Relaxed structures from a DFT study of interstitial C at the asymmetric 35.4° grain boundary (1 -4 1)/(-11 -4 5) (Σ27) in bcc W

They can include metastable forms and reference structures, such as a clean host or a free molecule. Learned potentials proposed many of the starting structures, and made any amorphous part.

The boundary with its guests taken out again (W242), relaxed in r2SCAN:
242
Lattice="10.5103 0 0.0088 0.4777 12.1613 0.0071 4.9417 -1.9 30.717" pbc="T T T"
W 3.578 2.019 0.016
W 8.833 2.019 0.016
W 4.546 9.013 0.728
W 9.801 9.013 0.728
W 0.71 0.901 0.769
W 5.966 0.901 0.769
W 2.626 4.948 0.761
W 7.881 4.948 0.761
W 5.01 3.823 1.51
W 10.266 3.823 1.51
W 1.683 7.886 1.467
W 6.938 7.886 1.467
W 3.574 11.941 1.496
W 8.83 11.941 1.496
W 4.067 6.748 2.224
W 9.322 6.748 2.224
W 5.962 10.827 2.226
W 11.217 10.827 2.226
W 2.136 2.704 2.264
W 7.391 2.704 2.264
W 4.511 1.583 3.013
W 9.766 1.583 3.013
W 1.19 5.618 2.989
W 6.445 5.618 2.989
W 3.108 9.697 2.953
W 8.363 9.697 2.953
W 5.517 8.553 3.681
W 10.772 8.553 3.681
W 1.653 0.474 3.775
W 6.909 0.474 3.775
W 3.573 4.487 3.767
W 8.828 4.487 3.767
W 2.646 7.406 4.423
W 7.901 7.406 4.423
W 5.95 3.381 4.518
W 11.205 3.381 4.518
W 4.506 11.52 4.502
W 9.761 11.52 4.502
W 5.036 6.287 5.215
W 10.291 6.287 5.215
W 1.683 10.404 5.153
W 6.939 10.404 5.153
W 3.048 2.264 5.283
W 8.303 2.264 5.283
W 4.122 9.19 5.805
W 9.377 9.189 5.805
W 5.382 1.188 6.025
W 10.637 1.188 6.025
W 2.171 5.192 5.995
W 7.426 5.192 5.995
W 6.531 8.115 6.621
W 11.786 8.115 6.621
W 4.539 4.031 6.814
W 9.794 4.031 6.814
W 3.632 6.993 7.421
W 8.887 6.993 7.421
W 5.356 11.146 7.353
W 10.611 11.146 7.353
W 2.387 0.492 7.546
W 7.643 0.492 7.546
W 1.612 2.962 7.532
W 6.867 2.962 7.532
W 2.745 10.079 7.756
W 8 10.08 7.756
W 6.047 5.948 8.21
W 11.302 5.948 8.209
W 5.237 8.832 8.72
W 10.492 8.832 8.721
W 4.727 1.421 8.905
W 9.982 1.422 8.905
W 3.126 4.516 8.947
W 8.381 4.516 8.947
W 6.619 11.211 9.645
W 11.874 11.211 9.645
W 2.615 8.727 9.917
W 7.87 8.727 9.917
W 5.602 4.137 10.129
W 10.857 4.137 10.129
W 4.174 6.588 10.196
W 9.429 6.588 10.196
W 1.842 1.86 10.259
W 7.097 1.86 10.259
W 3.291 -0.477 10.554
W 8.546 -0.477 10.554
W 5.088 9.381 11.208
W 10.343 9.381 11.208
W 6.52 7.007 11.299
W 11.775 7.007 11.299
W 2.713 4.717 11.55
W 7.968 4.716 11.55
W 4.165 2.4 11.584
W 9.42 2.4 11.584
W 5.607 0.112 11.961
W 10.862 0.112 11.961
W 7.514 9.921 12.305
W 12.769 9.921 12.306
W 3.649 7.569 12.615
W 8.904 7.569 12.615
W 5.115 5.227 12.753
W 10.37 5.227 12.753
W 6.549 2.908 12.915
W 11.804 2.908 12.915
W 2.742 0.608 13.14
W 7.997 0.608 13.141
W 4.638 10.454 13.532
W 9.893 10.454 13.532
W 6.062 8.095 13.813
W 11.317 8.095 13.813
W 7.493 5.767 14.022
W 12.748 5.767 14.022
W 3.683 3.437 14.185
W 8.938 3.437 14.185
W 5.118 1.13 14.418
W 10.373 1.13 14.418
W 7.03 10.959 14.742
W 12.285 10.959 14.742
W 3.196 8.635 15.055
W 8.451 8.635 15.055
W 4.633 6.305 15.27
W 9.888 6.305 15.27
W 6.067 3.973 15.443
W 11.322 3.973 15.443
W 7.504 1.644 15.659
W 12.759 1.644 15.659
W 3.671 -0.68 15.972
W 8.926 -0.68 15.972
W 5.582 9.149 16.296
W 10.837 9.149 16.296
W 7.017 6.842 16.529
W 12.272 6.842 16.529
W 3.207 4.511 16.692
W 8.463 4.511 16.692
W 4.638 2.183 16.901
W 9.894 2.183 16.901
W 6.063 -0.176 17.182
W 11.318 -0.176 17.182
W 7.958 9.67 17.573
W 13.213 9.67 17.573
W 4.151 7.37 17.799
W 9.406 7.37 17.799
W 5.585 5.051 17.961
W 10.84 5.051 17.961
W 7.051 2.71 18.098
W 12.306 2.71 18.098
W 3.187 0.358 18.408
W 8.442 0.358 18.408
W 5.093 10.166 18.753
W 10.348 10.166 18.753
W 6.536 7.878 19.13
W 11.791 7.878 19.13
W 7.987 5.562 19.164
W 13.242 5.562 19.164
W 4.181 3.271 19.415
W 9.436 3.271 19.415
W 5.613 0.897 19.505
W 10.868 0.897 19.505
W 7.41 10.755 20.16
W 12.665 10.755 20.16
W 6.526 3.69 20.518
W 11.782 3.69 20.518
W 8.858 8.418 20.455
W 14.114 8.418 20.455
W 5.099 6.141 20.585
W 10.354 6.141 20.585
W 8.085 1.551 20.797
W 13.34 1.551 20.797
W 4.081 -0.933 21.069
W 9.336 -0.933 21.069
W 7.575 5.762 21.766
W 12.83 5.762 21.767
W 5.973 8.857 21.809
W 11.229 8.857 21.809
W 5.464 1.446 21.993
W 10.719 1.446 21.993
W 4.653 4.33 22.504
W 9.909 4.33 22.504
W 7.955 0.198 22.958
W 13.21 0.199 22.958
W 9.088 7.316 23.182
W 14.343 7.316 23.182
W 8.313 9.786 23.168
W 13.569 9.787 23.168
W 7.068 3.285 23.293
W 12.323 3.285 23.293
W 5.345 -0.868 23.361
W 10.6 -0.868 23.361
W 6.161 6.247 23.9
W 11.416 6.247 23.9
W 4.169 2.164 24.093
W 9.425 2.164 24.093
W 8.53 5.086 24.718
W 13.785 5.086 24.718
W 5.319 9.09 24.689
W 10.573 9.091 24.689
W 6.579 1.089 24.909
W 11.834 1.089 24.909
W 7.653 8.015 25.431
W 12.908 8.015 25.431
W 5.664 3.992 25.499
W 10.919 3.992 25.499
W 9.017 -0.125 25.561
W 14.272 -0.125 25.561
W 6.195 -1.242 26.212
W 11.45 -1.242 26.212
W 4.751 6.897 26.196
W 10.006 6.897 26.196
W 8.054 2.872 26.291
W 13.31 2.872 26.291
W 7.128 5.792 26.947
W 12.383 5.792 26.947
W 9.047 9.804 26.939
W 14.302 9.804 26.939
W 5.183 1.725 27.033
W 10.438 1.725 27.033
W 9.51 4.66 27.725
W 14.765 4.66 27.725
W 6.19 8.695 27.701
W 11.445 8.695 27.701
W 7.592 0.581 27.761
W 12.848 0.581 27.761
W 8.564 7.574 28.45
W 13.82 7.574 28.45
W 4.738 -0.549 28.488
W 9.993 -0.549 28.488
W 6.633 3.53 28.49
W 11.888 3.53 28.49
W 7.126 -1.663 29.218
W 12.381 -1.663 29.218
W 9.018 2.392 29.247
W 14.273 2.392 29.247
W 5.69 6.456 29.203
W 10.945 6.456 29.203
W 9.99 9.377 29.945
W 15.245 9.377 29.945
W 6.154 1.265 29.986
W 11.41 1.265 29.986
W 8.075 5.33 29.953
W 13.33 5.33 29.953
W 5.181 4.181 30.717
W 10.436 4.181 30.717
W 7.123 8.259 30.698
W 12.378 8.259 30.698
